Relaxed structures from a DFT study of SiI adsorbed on Si-terminated tetragonal MoSi2(112)

They can include metastable forms and reference structures, such as a clean host or a free molecule. Learned potentials proposed many of the starting structures, and made any amorphous part.

A slab (IMo24Si61), relaxed in rev-vdW-DF2 with the first 48 atoms held:
86
Lattice="12.8556 0 0 -3.222 9.6417 0 0 0 25" pbc="T T F"
Si 3.178 3.18 6
Si 9.606 3.18 6
Si -0.039 6.394 6
Si 6.389 6.394 6
Si 3.172 9.608 6
Si 9.6 9.608 6
Si 5.609 2.397 6.673
Si 12.036 2.397 6.673
Si 2.392 5.611 6.673
Si 8.82 5.611 6.673
Si -0.825 8.825 6.673
Si 5.603 8.825 6.673
Mo 1.581 1.583 7.321
Mo 8.009 1.583 7.321
Mo 4.793 4.797 7.321
Mo 11.22 4.797 7.321
Mo 1.576 8.011 7.321
Mo 8.004 8.011 7.321
Si 3.982 0.769 7.968
Si 10.41 0.769 7.968
Si 0.765 3.983 7.968
Si 7.193 3.983 7.968
Si 3.977 7.197 7.968
Si 10.404 7.197 7.968
Si 3.196 3.199 8.641
Si 9.624 3.199 8.641
Si -0.02 6.413 8.641
Si 6.407 6.413 8.641
Si 3.191 9.627 8.641
Si 9.619 9.627 8.641
Mo 5.597 2.385 9.289
Mo 12.024 2.385 9.289
Mo 2.38 5.599 9.289
Mo 8.808 5.599 9.289
Mo -0.836 8.813 9.289
Mo 5.591 8.813 9.289
Si 1.57 1.571 9.937
Si 7.997 1.571 9.937
Si 4.781 4.785 9.937
Si 11.209 4.785 9.937
Si 1.564 7.999 9.937
Si 7.992 7.999 9.937
Si 4 0.787 10.609
Si 10.428 0.787 10.609
Si 0.784 4.001 10.609
Si 7.212 4.001 10.609
Si 3.995 7.215 10.609
Si 10.423 7.215 10.609
Mo 3.181 3.192 11.271
Mo 9.628 3.194 11.28
Mo -0.026 6.4 11.298
Mo 6.4 6.412 11.28
Mo 3.179 9.619 11.27
Mo 9.609 9.612 11.271
Si 5.606 2.403 11.856
Si 12.038 2.381 11.872
Si 2.387 5.618 11.87
Si 8.814 5.6 11.898
Si -0.84 8.837 11.871
Si 5.614 8.823 11.859
Si 11.258 4.764 12.482
Si 1.587 1.56 12.724
Si 7.988 1.572 12.704
Si 4.779 4.776 12.712
Si 1.604 8.027 12.683
Si 7.999 8.022 12.708
Mo 4.028 0.832 13.172
Mo 10.46 0.817 13.188
Mo 0.806 4.019 13.171
Mo 7.225 4.012 13.162
Mo -2.396 7.208 13.164
Mo 4.009 7.252 13.179
Si 3.191 3.165 13.875
Si 9.581 3.174 13.884
Si 0.005 6.367 13.922
Si 6.295 6.413 13.862
Si 9.658 9.526 13.89
Si 3.155 9.633 13.874
Si 5.527 9.059 14.35
Si -0.476 2.198 14.358
Si 5.696 2.454 14.358
Si 2.615 5.531 14.371
Si 8.549 5.92 14.415
Si -0.532 8.726 14.358
Si 10.79 5.193 14.877
I -1.451 4.927 17.285

A slab (IMo24Si61), relaxed in rev-vdW-DF2 with the first 48 atoms held:
86
Lattice="12.8556 0 0 -3.222 9.6417 0 0 0 25" pbc="T T F"
Si 3.178 3.18 6
Si 9.606 3.18 6
Si -0.039 6.394 6
Si 6.389 6.394 6
Si 3.172 9.608 6
Si 9.6 9.608 6
Si 5.609 2.397 6.673
Si 12.036 2.397 6.673
Si 2.392 5.611 6.673
Si 8.82 5.611 6.673
Si -0.825 8.825 6.673
Si 5.603 8.825 6.673
Mo 1.581 1.583 7.321
Mo 8.009 1.583 7.321
Mo 4.793 4.797 7.321
Mo 11.22 4.797 7.321
Mo 1.576 8.011 7.321
Mo 8.004 8.011 7.321
Si 3.982 0.769 7.968
Si 10.41 0.769 7.968
Si 0.765 3.983 7.968
Si 7.193 3.983 7.968
Si 3.977 7.197 7.968
Si 10.404 7.197 7.968
Si 3.196 3.199 8.641
Si 9.624 3.199 8.641
Si -0.02 6.413 8.641
Si 6.407 6.413 8.641
Si 3.191 9.627 8.641
Si 9.619 9.627 8.641
Mo 5.597 2.385 9.289
Mo 12.024 2.385 9.289
Mo 2.38 5.599 9.289
Mo 8.808 5.599 9.289
Mo -0.836 8.813 9.289
Mo 5.591 8.813 9.289
Si 1.57 1.571 9.937
Si 7.997 1.571 9.937
Si 4.781 4.785 9.937
Si 11.209 4.785 9.937
Si 1.564 7.999 9.937
Si 7.992 7.999 9.937
Si 4 0.787 10.609
Si 10.428 0.787 10.609
Si 0.784 4.001 10.609
Si 7.212 4.001 10.609
Si 3.995 7.215 10.609
Si 10.423 7.215 10.609
Mo 3.188 3.187 11.257
Mo 9.631 3.181 11.322
Mo -0.033 6.402 11.268
Mo 6.392 6.409 11.255
Mo 3.176 9.622 11.273
Mo 9.618 9.618 11.276
Si 2.392 5.62 11.844
Si 5.601 8.814 11.83
Si 5.609 2.395 11.854
Si 8.833 5.611 11.857
Si -0.829 8.82 11.854
Si 12.027 2.4 11.959
Si 1.622 1.588 12.61
Si 7.991 1.607 12.723
Si 4.767 4.795 12.713
Si 11.247 4.801 12.73
Si 1.57 7.999 12.718
Si 7.98 8.014 12.7
Mo 4.013 0.817 13.183
Mo 10.443 0.766 13.195
Mo 0.837 4.025 13.163
Mo 7.198 4.041 13.15
Mo -2.409 7.24 13.173
Mo 4.003 7.233 13.174
Si 6.339 6.431 13.848
Si 6.355 0.021 13.87
Si 3.166 3.188 13.858
Si 9.494 3.362 13.895
Si -0.021 6.365 13.871
Si 9.595 9.561 13.87
Si 2.453 5.648 14.325
Si 8.65 5.914 14.348
Si -0.63 8.737 14.334
Si 5.469 9.032 14.278
Si 5.541 2.611 14.352
Si -0.264 2.208 14.544
Si 10.479 1.95 15.419
I 9.298 1.751 17.585

A slab (IMo24Si61), relaxed in rev-vdW-DF2 with the first 48 atoms held:
86
Lattice="12.8556 0 0 -3.222 9.6417 0 0 0 25" pbc="T T F"
Si 3.178 3.18 6
Si 9.606 3.18 6
Si -0.039 6.394 6
Si 6.389 6.394 6
Si 3.172 9.608 6
Si 9.6 9.608 6
Si 5.609 2.397 6.673
Si 12.036 2.397 6.673
Si 2.392 5.611 6.673
Si 8.82 5.611 6.673
Si -0.825 8.825 6.673
Si 5.603 8.825 6.673
Mo 1.581 1.583 7.321
Mo 8.009 1.583 7.321
Mo 4.793 4.797 7.321
Mo 11.22 4.797 7.321
Mo 1.576 8.011 7.321
Mo 8.004 8.011 7.321
Si 3.982 0.769 7.968
Si 10.41 0.769 7.968
Si 0.765 3.983 7.968
Si 7.193 3.983 7.968
Si 3.977 7.197 7.968
Si 10.404 7.197 7.968
Si 3.196 3.199 8.641
Si 9.624 3.199 8.641
Si -0.02 6.413 8.641
Si 6.407 6.413 8.641
Si 3.191 9.627 8.641
Si 9.619 9.627 8.641
Mo 5.597 2.385 9.289
Mo 12.024 2.385 9.289
Mo 2.38 5.599 9.289
Mo 8.808 5.599 9.289
Mo -0.836 8.813 9.289
Mo 5.591 8.813 9.289
Si 1.57 1.571 9.937
Si 7.997 1.571 9.937
Si 4.781 4.785 9.937
Si 11.209 4.785 9.937
Si 1.564 7.999 9.937
Si 7.992 7.999 9.937
Si 4 0.787 10.609
Si 10.428 0.787 10.609
Si 0.784 4.001 10.609
Si 7.212 4.001 10.609
Si 3.995 7.215 10.609
Si 10.423 7.215 10.609
Mo 3.182 3.194 11.272
Mo 9.623 3.191 11.276
Mo -0.029 6.401 11.257
Mo 6.414 6.395 11.322
Mo 3.176 9.622 11.255
Mo 9.606 9.617 11.268
Si 5.607 2.386 11.83
Si -0.824 8.833 11.844
Si 12.031 2.392 11.854
Si 2.392 5.609 11.855
Si 5.616 8.824 11.858
Si 8.81 5.615 11.959
Si -1.595 4.802 12.609
Si 1.576 1.571 12.718
Si 7.985 1.587 12.7
Si 4.774 4.821 12.723
Si 1.551 8.009 12.714
Si 8.031 8.015 12.73
Mo 4.009 0.806 13.174
Mo 10.452 0.812 13.173
Mo 0.796 4.03 13.183
Mo 7.227 3.981 13.195
Mo -2.38 7.239 13.163
Mo 3.982 7.254 13.15
Si 6.344 0.003 13.848
Si 9.6 3.133 13.87
Si 3.138 3.236 13.869
Si -0.051 6.402 13.858
Si 6.276 6.574 13.894
Si 9.618 9.579 13.871
Si -0.628 2.311 14.335
Si 5.475 2.607 14.278
Si -0.767 8.866 14.325
Si 5.432 9.128 14.348
Si 2.323 5.825 14.353
Si 9.375 5.422 14.544
Si 7.262 5.164 15.42
I 6.069 4.963 17.579

A slab (IMo24Si61), relaxed in rev-vdW-DF2 with the first 48 atoms held:
86
Lattice="12.8556 0 0 -3.222 9.6417 0 0 0 25" pbc="T T F"
Si 3.178 3.18 6
Si 9.606 3.18 6
Si -0.039 6.394 6
Si 6.389 6.394 6
Si 3.172 9.608 6
Si 9.6 9.608 6
Si 5.609 2.397 6.673
Si 12.036 2.397 6.673
Si 2.392 5.611 6.673
Si 8.82 5.611 6.673
Si -0.825 8.825 6.673
Si 5.603 8.825 6.673
Mo 1.581 1.583 7.321
Mo 8.009 1.583 7.321
Mo 4.793 4.797 7.321
Mo 11.22 4.797 7.321
Mo 1.576 8.011 7.321
Mo 8.004 8.011 7.321
Si 3.982 0.769 7.968
Si 10.41 0.769 7.968
Si 0.765 3.983 7.968
Si 7.193 3.983 7.968
Si 3.977 7.197 7.968
Si 10.404 7.197 7.968
Si 3.196 3.199 8.641
Si 9.624 3.199 8.641
Si -0.02 6.413 8.641
Si 6.407 6.413 8.641
Si 3.191 9.627 8.641
Si 9.619 9.627 8.641
Mo 5.597 2.385 9.289
Mo 12.024 2.385 9.289
Mo 2.38 5.599 9.289
Mo 8.808 5.599 9.289
Mo -0.836 8.813 9.289
Mo 5.591 8.813 9.289
Si 1.57 1.571 9.937
Si 7.997 1.571 9.937
Si 4.781 4.785 9.937
Si 11.209 4.785 9.937
Si 1.564 7.999 9.937
Si 7.992 7.999 9.937
Si 4 0.787 10.609
Si 10.428 0.787 10.609
Si 0.784 4.001 10.609
Si 7.212 4.001 10.609
Si 3.995 7.215 10.609
Si 10.423 7.215 10.609
Mo 3.181 3.199 11.26
Mo 9.619 3.191 11.273
Mo -0.02 6.402 11.261
Mo 6.403 6.407 11.258
Mo 3.187 9.617 11.264
Mo 9.605 9.618 11.298
Si 2.396 5.613 11.849
Si 5.617 2.4 11.851
Si 12.035 2.402 11.86
Si 8.81 5.611 11.874
Si -0.818 8.826 11.85
Si 5.607 8.816 11.862
Si 7.996 8.013 12.574
Si 1.601 1.583 12.723
Si 7.989 1.588 12.715
Si 4.774 4.792 12.715
Si 11.223 4.794 12.721
Si 1.569 8.007 12.737
Mo -2.416 7.232 13.135
Mo 4.014 0.809 13.159
Mo 10.444 0.806 13.174
Mo 0.799 4.027 13.182
Mo 7.229 4.027 13.172
Mo 4.028 7.234 13.181
Si 6.324 0.01 13.867
Si 9.636 3.136 13.862
Si 3.16 3.205 13.86
Si -0.054 6.422 13.856
Si 6.408 6.4 13.851
Si 9.646 9.576 13.935
Si -0.668 2.36 14.349
Si 5.543 2.584 14.333
Si 2.392 5.732 14.335
Si 9.075 5.463 14.395
Si -0.728 8.849 14.45
Si 5.424 9.104 14.351
Si 8.294 7.776 15.079
I -0.802 8.811 16.968
